Relaxed structures from a DFT study of a free-standing (100) film of 4 cation layers cut from polar orthorhombic (Pca21) ZrO2; polar axis c, bare

They can include metastable forms, forms that only their symmetry keeps from distorting, and reference structures, such as a clean host or a free molecule. Many lattices were held, and may come from another functional. Learned potentials proposed many of the starting structures, and made any amorphous part.

A film (16 O and 8 Zr atoms), relaxed in r2SCAN+rVV10:
24
Lattice="5.0622 0 0 0 5.0847 0 0 0 24" pbc="T T F"
O 2.534 2.497 6.989
O 0.052 0.114 7.185
Zr 1.338 3.77 7.934
Zr 3.787 1.299 8.093
O 4.878 2.85 8.82
O 2.471 5.054 9.028
O 2.427 2.535 9.578
O 4.853 0.392 9.926
Zr 3.753 3.794 10.536
Zr 1.34 1.304 10.832
O 0.338 3.028 11.467
O 2.684 0.006 11.815
O 2.796 2.561 12.127
O 0.306 0.509 12.637
Zr 1.41 3.852 13.129
Zr 3.726 1.257 13.569
O 4.891 2.955 14.254
O 2.351 0.047 14.555
O 2.378 2.648 14.554
O 4.639 0.587 15.447
Zr 3.688 3.788 15.837
Zr 1.154 1.867 15.979
O 0.267 3.354 16.821
O 2.747 2.436 17.011

A film (16 O and 8 Zr atoms), relaxed in r2SCAN+rVV10:
24
Lattice="5.0622 0 0 0 5.0847 0 0 0 23.8" pbc="T T F"
O 5.045 0.13 6.984
O 2.514 2.672 6.984
Zr 3.781 1.402 7.924
Zr 1.25 3.944 7.923
O 2.515 0.13 8.856
O 5.046 2.674 8.858
O 5.044 0.133 9.612
O 2.513 2.674 9.612
Zr 1.243 1.408 10.578
Zr 3.775 3.95 10.577
O 2.508 0.135 11.558
O 5.04 2.678 11.559
O 5.04 0.135 12.24
O 2.508 2.677 12.241
Zr 3.774 1.407 13.222
Zr 1.243 3.95 13.222
O 2.513 0.132 14.188
O 5.043 2.675 14.188
O 5.045 0.132 14.942
O 2.514 2.673 14.944
Zr 1.248 1.403 15.877
Zr 3.78 3.945 15.876
O 2.514 0.132 16.816
O 5.045 2.674 16.816
